Computed properties of Pb2CdBr6 (P-31m)

This crystal was modelled from Pb2CdI6 (P-31m; itself a constructed crystal) by replacing I by Br.

Structure relaxed by r2SCAN+rVV10 in the program VASP. Also run on that structure: the hybrid HSE06 (PySCF). Relaxed separately: rev-vdW-DF2 (VASP).

Computing times, on virtual CPUs of a shared AMD EPYC server
Method | k-points | One run
r2SCAN+rVV10 (VASP) | 4×4×4 | not given
rev-vdW-DF2 (VASP) | 4×4×4 | not given
GLLB-SC (GPAW) | 4×4×4 | 1.7 min on 2 CPUs
TASK (GPAW) | 4×4×4 | 4.6 min on 2 CPUs
RS-DDH (VASP) | 2×2×2 | not given
HSE06 (PySCF) | 2×2×2 | not given
One run is the wall time to compute the 9-atom cell from scratch, at fixed geometry with those k-points, plus any analysis of its bands, orbitals and charges, which differs between methods. One run of RS-DDH (VASP) leaves out the run for its permittivity.

A machine-learned potential finds that this structure, once disturbed, distorts and gains at least 6 meV per atom. Spin-orbit coupling is left out of the properties listed below, though the crystal holds Pb. The formation energy's elemental references include the Br2 molecule.

data_Pb2CdBr6
_symmetry_space_group_name_H-M 'P-31m'
_symmetry_Int_Tables_number 162
_cell_length_a 7.401
_cell_length_b 7.401
_cell_length_c 6.34
_cell_angle_alpha 90
_cell_angle_beta 90
_cell_angle_gamma 120
loop_
_atom_site_label
_atom_site_fract_x
_atom_site_fract_y
_atom_site_fract_z
Cd1 0 0 0
Br1 0 0.3091 0.2568
Pb1 0.3333 0.6667 0

At 0 K, local-orbital LDA in the program SIESTA finds a vibration that is very soft or unstable.

Band gap (eV): r2SCAN+rVV10 gives 3.16, HSE06 gives 3.62, rev-vdW-DF2 gives 2.70
Formation energy (eV/atom): r2SCAN+rVV10 gives −1.221, rev-vdW-DF2 gives −1.113
Volume per atom (Å³): r2SCAN+rVV10 gives 33.41, rev-vdW-DF2 gives 33.56
Harmonic-mean electron mass (m_e): r2SCAN+rVV10 gives 0.501, rev-vdW-DF2 gives 0.483

In r2SCAN+rVV10 the gap is direct; the valence edge is mainly Br p; the conduction edge is mainly Pb p. GLLB-SC in the program GPAW disagrees on the harmonic-mean electron mass, giving 1.014 m_e. Local-orbital LDA in the program SIESTA disagrees on the volume per atom, giving 29.97 Å³.